Relaxed structures from a DFT study of these cases:
- the reaction Hf(CH3COO)2* + CH3COOH(g) → Hf(CH3COO)3* + H* (on O) at a top Hf atom (originally bonded to 6 O) on bare monoclinic HfO2(-111)
- a top Hf atom (originally bonded to 6 O) carrying 3 CH3COO (the surface has 3 H on its O atoms) on bare monoclinic HfO2(-111)
- a top Hf atom (originally bonded to 6 O) carrying 2 CH3COO (the surface has 2 H on its O atoms) on bare monoclinic HfO2(-111)

They can include metastable forms and reference structures, such as a clean host or a free molecule. Learned potentials proposed many of the starting structures, and made any amorphous part.

A slab (C6H12Hf36O78), relaxed in r2SCAN+rVV10 with the first 36 atoms held:
132
Lattice="11.8704 0 0 -4.9449 11.0328 0 0 0 27.5" pbc="T T F"
O 7.925 3.174 6
O 2.319 6.852 6
O -3.286 10.529 6
O 10.59 0.415 6.448
O 4.985 4.093 6.448
O -0.62 7.771 6.448
O 4.385 0.5 6.553
O -1.22 4.177 6.553
O 5.045 7.855 6.553
O 8.164 0.628 6.949
Hf 9.442 2.306 6.904
O 2.559 4.306 6.949
Hf 3.837 5.984 6.904
O -3.046 7.983 6.949
Hf -1.768 9.662 6.904
O 1.771 1.988 7.136
O 8.036 5.665 7.136
O 2.431 9.343 7.136
Hf 3.791 2.556 7.16
Hf -1.815 6.234 7.16
Hf 4.451 9.911 7.16
Hf 6.25 0.095 7.445
Hf 0.579 0.316 7.425
Hf 0.645 3.773 7.445
Hf 6.844 3.994 7.425
Hf 6.91 7.45 7.445
Hf 1.239 7.671 7.425
O 5.826 2.099 7.943
O 0.221 5.776 7.943
O 6.486 9.454 7.943
O -0.571 2.208 8.154
O 5.695 5.886 8.154
O 0.089 9.564 8.154
O 8.513 3.061 8.492
O 2.908 6.738 8.492
O -2.697 10.416 8.492
O 3.733 2.919 9.131
O -1.865 6.593 9.116
O 4.393 10.25 9.135
O 6.642 0.181 9.5
O 1.035 3.845 9.492
O 7.298 7.529 9.496
O 0.244 0.269 9.718
O 6.502 3.946 9.745
O 0.889 7.633 9.73
Hf 5.495 2.03 10.042
Hf 6.138 9.369 10.017
O 4.201 0.445 10.141
Hf -0.116 5.699 10.059
Hf -0.283 2.233 10.225
O -1.387 4.092 10.202
O 4.877 7.777 10.209
Hf 5.986 5.919 10.281
Hf 0.382 9.605 10.274
Hf 8.539 3.496 10.513
Hf 2.913 7.203 10.503
Hf -2.666 10.926 10.49
O 9.644 1.66 10.557
O 4.067 5.351 10.6
O -1.557 9.06 10.628
Hf -2.818 7.452 10.718
Hf 8.353 0.103 10.774
Hf 2.754 3.79 10.754
O 1.724 1.872 11.105
O 8.074 5.498 11.058
O 2.437 9.199 11.066
O 7.213 1.919 11.308
O 1.643 5.606 11.26
O -3.985 9.296 11.273
O 4.468 2.855 11.633
O -1.157 6.543 11.59
O 5.187 10.221 11.628
O 0.456 10.267 12.235
O -0.298 2.61 12.251
O 6.126 6.446 12.29
H -1.107 2.985 12.635
O 3.301 7.215 12.623
O -2.391 10.997 12.606
O 8.83 3.549 12.656
O -3.151 7.372 12.84
O 8.068 0.052 12.875
O 2.43 3.75 12.875
O 0.825 7.595 13.113
Hf 7.889 5.376 13.219
Hf 1.367 1.825 13.35
Hf 2.072 9.182 13.304
Hf -3.566 9.386 13.308
Hf 7.652 2.073 13.495
O 6.464 3.893 13.453
Hf 2.048 5.75 13.464
Hf 4.476 3.266 13.575
O 0.1 5.232 13.609
Hf -1.101 7.039 13.575
Hf 5.186 10.455 13.589
O 0.262 0.104 13.724
Hf 5.06 7.136 13.785
Hf -0.525 10.915 13.818
O 5.695 1.554 13.875
O 6.437 8.75 13.892
O 4.089 5.295 14.192
O -1.713 9.057 14.175
O 3.22 1.73 14.34
O 3.964 8.984 14.273
O 9.575 1.273 14.362
O -2.256 5.5 14.437
H 10.338 1.81 14.675
O 0.95 9.942 14.742
O 0.084 2.641 14.763
O 6.674 6.196 14.883
Hf -0.575 4.385 15.277
H 6.363 5.408 15.343
O 1.997 7.054 15.338
O 7.73 2.848 15.542
O 1.749 4.515 15.513
O -0.202 6.831 15.699
C 0.954 7.31 15.997
O 9.702 3.489 16.361
C 8.492 3.159 16.493
C 1.623 4.43 16.771
C 1.052 8.154 17.222
H 0.248 8.887 17.211
O 0.452 4.452 17.255
H 3.585 4.992 17.317
H 2.017 8.648 17.273
H 3.24 3.271 17.445
C 2.831 4.268 17.627
C 7.913 3.181 17.878
H 7.083 2.482 17.958
H 7.537 4.191 18.067
H 0.907 7.505 18.091
H 8.683 2.97 18.617
H 2.588 4.375 18.68

A slab (C6H12Hf36O78), relaxed in r2SCAN+rVV10 with the first 36 atoms held:
132
Lattice="11.8704 0 0 -4.9449 11.0328 0 0 0 27.5" pbc="T T F"
O 7.925 3.174 6
O 2.319 6.852 6
O -3.286 10.529 6
O 10.59 0.415 6.448
O 4.985 4.093 6.448
O -0.62 7.771 6.448
O 4.385 0.5 6.553
O -1.22 4.177 6.553
O 5.045 7.855 6.553
O 8.164 0.628 6.949
Hf 9.442 2.306 6.904
O 2.559 4.306 6.949
Hf 3.837 5.984 6.904
O -3.046 7.983 6.949
Hf -1.768 9.662 6.904
O 1.771 1.988 7.136
O 8.036 5.665 7.136
O 2.431 9.343 7.136
Hf 3.791 2.556 7.16
Hf -1.815 6.234 7.16
Hf 4.451 9.911 7.16
Hf 6.25 0.095 7.445
Hf 0.579 0.316 7.425
Hf 0.645 3.773 7.445
Hf 6.844 3.994 7.425
Hf 6.91 7.45 7.445
Hf 1.239 7.671 7.425
O 5.826 2.099 7.943
O 0.221 5.776 7.943
O 6.486 9.454 7.943
O -0.571 2.208 8.154
O 5.695 5.886 8.154
O 0.089 9.564 8.154
O 8.513 3.061 8.492
O 2.908 6.738 8.492
O -2.697 10.416 8.492
O 3.728 2.919 9.122
O -1.862 6.585 9.125
O 4.398 10.253 9.132
O 6.639 0.174 9.494
O 1.028 3.849 9.494
O 7.306 7.538 9.496
O 0.242 0.275 9.716
O 0.89 7.635 9.73
O 6.492 3.942 9.751
Hf 5.498 2.027 10.034
Hf 6.14 9.371 10.018
O 4.202 0.439 10.139
Hf -0.118 5.705 10.053
Hf -0.302 2.242 10.247
O -1.381 4.092 10.236
O 4.877 7.781 10.177
Hf 5.995 5.92 10.278
Hf 0.38 9.604 10.271
Hf 8.529 3.515 10.548
Hf 2.93 7.22 10.504
Hf -2.664 10.91 10.467
O 9.646 1.663 10.566
O 4.065 5.352 10.61
O -1.564 9.056 10.621
Hf 2.76 3.795 10.73
Hf -2.823 7.433 10.735
Hf 8.359 0.099 10.759
O 8.066 5.512 11.046
O 1.713 1.869 11.09
O 2.431 9.202 11.061
O 7.208 1.902 11.284
O 1.632 5.613 11.259
O -3.985 9.305 11.271
O 4.427 2.819 11.611
O -1.11 6.556 11.621
O 5.2 10.226 11.633
O 0.437 10.215 12.248
O -0.307 2.571 12.338
O 6.114 6.491 12.259
O 3.295 7.249 12.619
O -2.404 11.023 12.592
H -1.146 2.923 12.692
O 8.832 3.519 12.666
O 8.073 0.041 12.844
O -3.135 7.398 12.838
O 2.389 3.722 12.854
Hf 1.457 1.776 13.257
O 6.431 3.853 13.303
Hf 7.766 5.43 13.303
O 0.866 7.572 13.296
Hf 2.105 9.183 13.315
Hf -3.578 9.406 13.3
Hf 7.632 2.062 13.449
Hf 2.088 5.752 13.388
Hf 4.484 3.255 13.549
Hf -1.107 7.074 13.598
Hf 5.183 10.455 13.601
O 0.275 0.151 13.798
Hf -0.493 10.9 13.843
O 5.688 1.542 13.866
O 0.153 5.253 13.857
Hf 5.149 7.092 13.861
O 6.44 8.804 13.887
O 4.049 5.231 14.093
O -1.732 9.082 14.181
O 3.218 1.712 14.348
O 3.969 8.989 14.313
O 9.468 1.225 14.414
O -2.294 5.512 14.442
O 6.667 6.197 14.767
O 0.986 9.969 14.753
H 9.969 1.811 14.996
O 0.375 2.783 14.984
O 7.641 2.889 15.502
Hf -0.743 4.601 15.464
O 2.205 6.393 15.497
H 0.644 2.318 15.786
O -0.608 6.977 15.791
O 9.723 3.205 16.212
C 8.448 3.25 16.381
C 1.823 5.905 16.583
O 0.977 4.951 16.673
C -1.339 6.875 16.84
H -2.747 8.412 16.99
O -1.623 5.725 17.25
H -1.107 8.913 17.389
H 7.608 4.816 17.465
C -1.832 8.11 17.507
C 7.905 3.782 17.665
H 2.863 7.406 17.691
H 7.013 3.225 17.947
C 2.4 6.437 17.857
H 3.159 5.734 18.209
H 8.655 3.781 18.45
H 1.629 6.494 18.625
H -2.067 7.92 18.552

A slab (C6H12Hf36O78), relaxed in r2SCAN+rVV10 with the first 36 atoms held:
132
Lattice="11.8704 0 0 -4.9449 11.0328 0 0 0 27.5" pbc="T T F"
O 7.925 3.174 6
O 2.319 6.852 6
O -3.286 10.529 6
O 10.59 0.415 6.448
O 4.985 4.093 6.448
O -0.62 7.771 6.448
O 4.385 0.5 6.553
O -1.22 4.177 6.553
O 5.045 7.855 6.553
O 8.164 0.628 6.949
Hf 9.442 2.306 6.904
O 2.559 4.306 6.949
Hf 3.837 5.984 6.904
O -3.046 7.983 6.949
Hf -1.768 9.662 6.904
O 1.771 1.988 7.136
O 8.036 5.665 7.136
O 2.431 9.343 7.136
Hf 3.791 2.556 7.16
Hf -1.815 6.234 7.16
Hf 4.451 9.911 7.16
Hf 6.25 0.095 7.445
Hf 0.579 0.316 7.425
Hf 0.645 3.773 7.445
Hf 6.844 3.994 7.425
Hf 6.91 7.45 7.445
Hf 1.239 7.671 7.425
O 5.826 2.099 7.943
O 0.221 5.776 7.943
O 6.486 9.454 7.943
O -0.571 2.208 8.154
O 5.695 5.886 8.154
O 0.089 9.564 8.154
O 8.513 3.061 8.492
O 2.908 6.738 8.492
O -2.697 10.416 8.492
O 3.73 2.918 9.123
O -1.863 6.585 9.124
O 4.401 10.257 9.13
O 6.638 0.18 9.494
O 1.028 3.845 9.495
O 7.305 7.54 9.496
O 0.242 0.274 9.717
O 6.491 3.944 9.748
O 0.887 7.632 9.729
Hf 5.496 2.028 10.036
Hf 6.143 9.371 10.018
O 4.198 0.44 10.133
Hf -0.12 5.705 10.053
Hf -0.299 2.241 10.249
O -1.381 4.091 10.236
O 4.879 7.781 10.178
Hf 5.995 5.92 10.281
Hf 0.377 9.603 10.266
Hf 2.931 7.218 10.497
Hf -2.664 10.907 10.471
O 9.646 1.671 10.572
Hf 8.529 3.524 10.55
O 4.065 5.351 10.61
O -1.562 9.052 10.625
Hf 2.763 3.79 10.73
Hf -2.827 7.431 10.736
Hf 8.362 0.107 10.75
O 8.057 5.517 11.045
O 2.436 9.204 11.04
O 1.716 1.863 11.094
O 1.636 5.61 11.248
O 7.213 1.915 11.283
O -3.985 9.304 11.28
O 4.433 2.82 11.617
O -1.131 6.536 11.621
O 5.198 10.229 11.627
O 0.451 10.243 12.231
O -0.306 2.563 12.341
O 6.103 6.478 12.271
O 3.293 7.258 12.608
O -2.394 11.013 12.601
H -1.136 2.932 12.696
O 8.828 3.549 12.686
O 8.067 0.038 12.83
O 2.399 3.721 12.844
O -3.141 7.392 12.84
O 0.842 7.582 13.181
Hf 1.459 1.777 13.266
O 6.419 3.86 13.313
Hf 7.756 5.446 13.322
Hf 2.118 9.175 13.266
Hf -3.571 9.398 13.314
Hf 7.625 2.065 13.438
Hf 2.065 5.755 13.368
Hf 4.474 3.265 13.56
Hf -1.1 7.072 13.589
Hf 5.187 10.453 13.594
O 0.279 0.148 13.795
O 0.145 5.201 13.805
Hf -0.487 10.897 13.83
O 5.687 1.54 13.868
Hf 5.13 7.092 13.87
O 6.436 8.799 13.876
O 3.995 5.251 14.131
O -1.703 9.06 14.169
O 3.225 1.712 14.344
O 3.963 8.992 14.303
O 9.463 1.223 14.39
O -2.29 5.591 14.531
O 0.994 9.93 14.729
O 6.642 6.19 14.774
H 9.956 1.815 14.975
O 0.437 2.83 14.98
O 2.011 6.639 15.411
O 7.61 2.86 15.5
Hf -0.749 4.614 15.455
O -0.195 6.871 15.733
H 0.758 2.456 15.811
C 1.033 7.113 16.042
O 9.714 3.196 16.117
C 8.448 3.217 16.35
H 1.267 9.027 16.783
O 0.551 4.485 17.217
C 1.28 8.013 17.2
H 7.864 4.79 17.59
O -1.41 5.382 17.564
H 2.257 7.821 17.637
C 7.963 3.704 17.673
H 6.985 3.28 17.891
H 0.476 7.93 17.929
C -0.315 4.988 18.026
H 8.683 3.498 18.461
C 0.015 5.073 19.48
H 0.979 5.568 19.606
H 0.122 4.063 19.88
H -0.761 5.605 20.023

A slab (C6H12Hf36O78), relaxed in r2SCAN+rVV10 with the first 36 atoms held:
132
Lattice="11.8704 0 0 -4.9449 11.0328 0 0 0 27.5" pbc="T T F"
O 7.925 3.174 6
O 2.319 6.852 6
O -3.286 10.529 6
O 10.59 0.415 6.448
O 4.985 4.093 6.448
O -0.62 7.771 6.448
O 4.385 0.5 6.553
O -1.22 4.177 6.553
O 5.045 7.855 6.553
O 8.164 0.628 6.949
Hf 9.442 2.306 6.904
O 2.559 4.306 6.949
Hf 3.837 5.984 6.904
O -3.046 7.983 6.949
Hf -1.768 9.662 6.904
O 1.771 1.988 7.136
O 8.036 5.665 7.136
O 2.431 9.343 7.136
Hf 3.791 2.556 7.16
Hf -1.815 6.234 7.16
Hf 4.451 9.911 7.16
Hf 6.25 0.095 7.445
Hf 0.579 0.316 7.425
Hf 0.645 3.773 7.445
Hf 6.844 3.994 7.425
Hf 6.91 7.45 7.445
Hf 1.239 7.671 7.425
O 5.826 2.099 7.943
O 0.221 5.776 7.943
O 6.486 9.454 7.943
O -0.571 2.208 8.154
O 5.695 5.886 8.154
O 0.089 9.564 8.154
O 8.513 3.061 8.492
O 2.908 6.738 8.492
O -2.697 10.416 8.492
O 3.733 2.921 9.132
O -1.868 6.582 9.129
O 4.399 10.253 9.126
O 6.634 0.181 9.492
O 1.036 3.846 9.496
O 7.305 7.53 9.504
O 0.252 0.273 9.72
O 6.497 3.954 9.741
O 0.878 7.62 9.726
Hf 5.504 2.032 10.043
Hf 6.136 9.378 10.025
Hf -0.128 5.698 10.065
O 4.203 0.447 10.15
Hf -0.288 2.238 10.233
O -1.386 4.086 10.207
O 4.879 7.781 10.205
Hf 5.985 5.928 10.283
Hf 0.383 9.598 10.266
Hf 8.533 3.5 10.521
Hf 2.913 7.21 10.488
Hf -2.658 10.906 10.478
O 9.652 1.671 10.563
O 4.058 5.361 10.599
O -1.56 9.045 10.62
Hf -2.813 7.433 10.745
Hf 8.355 0.109 10.751
Hf 2.764 3.791 10.751
O 2.432 9.194 11.018
O 1.745 1.867 11.097
O 8.051 5.503 11.067
O 7.226 1.928 11.281
O 1.635 5.599 11.267
O -3.984 9.294 11.28
O 4.482 2.884 11.634
O -1.154 6.495 11.642
O 5.189 10.248 11.619
O 0.434 10.221 12.225
O -0.267 2.593 12.279
O 6.098 6.425 12.311
O 3.306 7.261 12.606
O -2.394 11.011 12.603
H -1.103 2.857 12.696
O 8.805 3.577 12.662
O 8.006 0.003 12.806
O 2.406 3.728 12.888
O -3.157 7.368 12.858
O 0.821 7.565 13.07
Hf 7.841 5.382 13.23
Hf 1.457 1.767 13.272
Hf 2.087 9.168 13.265
Hf -3.597 9.384 13.313
Hf 2.052 5.764 13.404
Hf 7.722 2.019 13.516
Hf 4.508 3.252 13.584
O 6.48 3.889 13.586
Hf -1.082 7.081 13.639
Hf 5.14 10.532 13.598
O 0.273 0.126 13.731
O 5.702 1.521 13.804
Hf 5.043 7.172 13.809
Hf -0.492 10.904 13.821
O 6.422 8.761 13.892
O 0.189 5.222 13.973
O -1.722 9.058 14.148
O 9.556 1.298 14.243
O 4.022 5.291 14.168
O 3.24 1.725 14.336
O 3.944 9.012 14.29
O -2.308 5.529 14.497
O 0.977 9.919 14.724
H -0.679 1.96 14.796
O 0.073 2.604 14.859
O 6.639 6.238 14.898
O 2.03 6.854 15.312
Hf -0.869 4.388 15.419
H 6.373 5.472 15.418
O 7.602 2.473 15.64
O -0.167 7.212 15.654
C 1.051 7.31 15.986
O 9.624 3.091 16.313
C 8.506 2.538 16.508
O 0.652 4.595 16.958
H 1.563 9.069 16.957
C 1.374 8.033 17.253
O -1.341 5.344 17.427
H 2.271 7.628 17.716
C -0.174 5.077 17.813
H 8.858 1.005 17.905
C 8.268 1.924 17.853
H 0.523 8.021 17.932
H 7.218 1.68 17.988
H 8.625 2.59 18.639
C 0.253 5.264 19.231
H 1.295 5.574 19.275
H 0.172 4.299 19.737
H -0.394 5.978 19.734

A slab (C6H12Hf36O78), relaxed in r2SCAN+rVV10 with the first 36 atoms held:
132
Lattice="11.8704 0 0 -4.9449 11.0328 0 0 0 27.5" pbc="T T F"
O 7.925 3.174 6
O 2.319 6.852 6
O -3.286 10.529 6
O 10.59 0.415 6.448
O 4.985 4.093 6.448
O -0.62 7.771 6.448
O 4.385 0.5 6.553
O -1.22 4.177 6.553
O 5.045 7.855 6.553
O 8.164 0.628 6.949
Hf 9.442 2.306 6.904
O 2.559 4.306 6.949
Hf 3.837 5.984 6.904
O -3.046 7.983 6.949
Hf -1.768 9.662 6.904
O 1.771 1.988 7.136
O 8.036 5.665 7.136
O 2.431 9.343 7.136
Hf 3.791 2.556 7.16
Hf -1.815 6.234 7.16
Hf 4.451 9.911 7.16
Hf 6.25 0.095 7.445
Hf 0.579 0.316 7.425
Hf 0.645 3.773 7.445
Hf 6.844 3.994 7.425
Hf 6.91 7.45 7.445
Hf 1.239 7.671 7.425
O 5.826 2.099 7.943
O 0.221 5.776 7.943
O 6.486 9.454 7.943
O -0.571 2.208 8.154
O 5.695 5.886 8.154
O 0.089 9.564 8.154
O 8.513 3.061 8.492
O 2.908 6.738 8.492
O -2.697 10.416 8.492
O 3.733 2.883 9.123
O -1.882 6.56 9.135
O 4.381 10.247 9.131
O 6.64 0.161 9.497
O 1.02 3.844 9.51
O 7.296 7.516 9.495
O 0.227 0.279 9.725
O 6.498 3.942 9.734
O 0.906 7.631 9.724
Hf 5.499 2.01 10.039
Hf 6.158 9.382 10.038
Hf -0.144 5.718 10.07
O 4.227 0.421 10.241
O 4.877 7.789 10.227
Hf -0.293 2.254 10.315
O -1.387 4.102 10.282
Hf 5.99 5.923 10.253
Hf 0.382 9.597 10.265
O 9.635 1.678 10.535
Hf 8.522 3.49 10.497
O 4.046 5.349 10.541
Hf 2.93 7.186 10.475
O -1.553 9.043 10.529
Hf -2.69 10.84 10.471
Hf 2.768 3.782 10.714
Hf 8.369 0.11 10.76
Hf -2.822 7.479 10.775
O 1.788 1.806 11.043
O 8.043 5.497 11.066
O 2.447 9.175 11.081
O -3.979 9.287 11.248
O 7.218 1.908 11.294
O 1.634 5.604 11.278
O 4.493 2.882 11.6
O -1.067 6.663 11.628
O 5.182 10.313 11.608
O 6.001 6.37 12.265
O 0.439 10.02 12.305
O -0.24 2.589 12.372
O 8.825 3.518 12.635
O 3.209 7.229 12.618
O -2.382 10.903 12.62
O 2.433 3.645 12.802
O -3.175 7.391 12.848
O 8.035 -0.001 12.877
Hf 1.486 1.667 13.152
Hf 7.694 5.392 13.182
Hf 2.144 9.046 13.238
Hf 1.961 5.601 13.418
Hf 7.633 1.982 13.527
Hf 4.473 3.233 13.547
O 6.432 3.827 13.466
O -0.001 5.062 13.512
O 6.269 8.778 13.581
Hf -3.609 9.303 13.562
Hf 5.159 10.58 13.573
O 0.269 0.113 13.737
Hf -1.119 6.916 13.697
O 0.945 7.438 13.715
O 5.655 1.464 13.772
Hf 4.997 7.172 13.769
Hf -0.586 10.847 13.781
Hf -1.335 3.552 13.919
O 9.751 1.539 14.077
O 4.007 5.273 14.108
O 9.457 5.37 14.124
O -1.523 9.001 14.15
O 3.246 1.657 14.303
O 3.906 9.012 14.319
O 6.653 6.365 14.824
O 0.65 2.723 14.877
O 1.054 9.989 14.856
H 7.188 7.1 15.223
O 8.166 3.161 15.402
O 1.814 4.56 15.428
H 1.596 10.616 15.362
O -3.824 8.65 15.487
O 7.593 1.077 15.671
C 1.317 3.46 15.719
O -0.851 6.491 15.843
O -1.109 4.255 16.033
H -2.989 8.552 15.954
C 7.999 2.164 16.173
C -1.047 5.432 16.503
H 2.217 2.048 16.973
C 1.514 2.88 17.078
H 0.572 2.47 17.439
C 8.305 2.297 17.626
H 9.355 2.582 17.721
H 1.918 3.618 17.766
H 7.715 3.112 18.047
C -1.239 5.576 17.988
H 8.109 1.37 18.158
H -2.315 5.614 18.178
H -0.792 6.499 18.349
H -0.838 4.714 18.518

A slab (C6H12Hf36O78), relaxed in r2SCAN+rVV10 with the first 36 atoms held:
132
Lattice="11.8704 0 0 -4.9449 11.0328 0 0 0 27.5" pbc="T T F"
O 7.925 3.174 6
O 2.319 6.852 6
O -3.286 10.529 6
O 10.59 0.415 6.448
O 4.985 4.093 6.448
O -0.62 7.771 6.448
O 4.385 0.5 6.553
O -1.22 4.177 6.553
O 5.045 7.855 6.553
O 8.164 0.628 6.949
Hf 9.442 2.306 6.904
O 2.559 4.306 6.949
Hf 3.837 5.984 6.904
O -3.046 7.983 6.949
Hf -1.768 9.662 6.904
O 1.771 1.988 7.136
O 8.036 5.665 7.136
O 2.431 9.343 7.136
Hf 3.791 2.556 7.16
Hf -1.815 6.234 7.16
Hf 4.451 9.911 7.16
Hf 6.25 0.095 7.445
Hf 0.579 0.316 7.425
Hf 0.645 3.773 7.445
Hf 6.844 3.994 7.425
Hf 6.91 7.45 7.445
Hf 1.239 7.671 7.425
O 5.826 2.099 7.943
O 0.221 5.776 7.943
O 6.486 9.454 7.943
O -0.571 2.208 8.154
O 5.695 5.886 8.154
O 0.089 9.564 8.154
O 8.513 3.061 8.492
O 2.908 6.738 8.492
O -2.697 10.416 8.492
O 3.733 2.883 9.123
O -1.882 6.559 9.135
O 4.381 10.247 9.131
O 6.64 0.161 9.497
O 1.02 3.844 9.51
O 7.296 7.516 9.495
O 0.227 0.279 9.726
O 6.498 3.942 9.734
O 0.906 7.631 9.724
Hf 5.499 2.01 10.038
Hf 6.157 9.382 10.038
Hf -0.144 5.718 10.07
O 4.227 0.42 10.241
O 4.877 7.789 10.227
Hf -0.294 2.253 10.315
O -1.387 4.102 10.282
Hf 5.99 5.923 10.253
Hf 0.381 9.597 10.265
O 9.635 1.678 10.534
Hf 8.522 3.489 10.497
O 4.046 5.349 10.541
Hf 2.93 7.186 10.475
O -1.554 9.042 10.529
Hf -2.69 10.84 10.471
Hf 2.768 3.782 10.714
Hf 8.369 0.11 10.76
Hf -2.822 7.478 10.775
O 1.787 1.806 11.043
O 8.043 5.497 11.065
O 2.447 9.175 11.081
O -3.98 9.288 11.248
O 7.218 1.907 11.293
O 1.634 5.604 11.278
O 4.493 2.881 11.599
O -1.067 6.663 11.628
O 5.182 10.313 11.608
O 6.001 6.371 12.265
O 0.438 10.018 12.305
O -0.241 2.588 12.372
O 8.825 3.517 12.635
O 3.209 7.229 12.618
O -2.382 10.903 12.62
O 2.433 3.645 12.802
O -3.175 7.392 12.847
O 8.034 -0.001 12.877
Hf 1.486 1.667 13.152
Hf 7.693 5.392 13.182
Hf 2.144 9.046 13.238
Hf 1.962 5.601 13.417
Hf 7.633 1.982 13.528
Hf 4.473 3.232 13.546
O 6.432 3.826 13.466
O -0.001 5.062 13.512
O 6.269 8.778 13.581
Hf -3.609 9.302 13.562
Hf 5.159 10.58 13.573
O 0.269 0.113 13.738
Hf -1.119 6.916 13.697
O 0.945 7.437 13.716
O 5.654 1.463 13.771
Hf 4.997 7.173 13.769
Hf -0.586 10.847 13.781
Hf -1.335 3.552 13.918
O 9.749 1.539 14.078
O 4.006 5.273 14.108
O 9.456 5.37 14.123
O -1.523 9.001 14.151
O 3.246 1.657 14.302
O 3.907 9.011 14.32
O 6.652 6.364 14.824
O 0.652 2.723 14.877
O 1.055 9.989 14.856
H 7.188 7.098 15.223
O 8.162 3.166 15.4
O 1.814 4.561 15.427
H 1.596 10.617 15.363
O -3.825 8.647 15.487
O 7.588 1.083 15.672
C 1.316 3.461 15.719
O -0.851 6.489 15.843
O -1.11 4.253 16.033
H -2.99 8.55 15.954
C 7.99 2.171 16.173
C -1.048 5.43 16.502
H 2.233 2.07 16.982
C 1.51 2.885 17.08
H 0.574 2.453 17.431
C 8.283 2.312 17.628
H 9.324 2.625 17.732
H 1.89 3.631 17.773
H 7.667 3.113 18.04
C -1.243 5.58 17.986
H 8.102 1.383 18.162
H -2.312 5.731 18.163
H -0.712 6.454 18.358
H -0.937 4.68 18.517
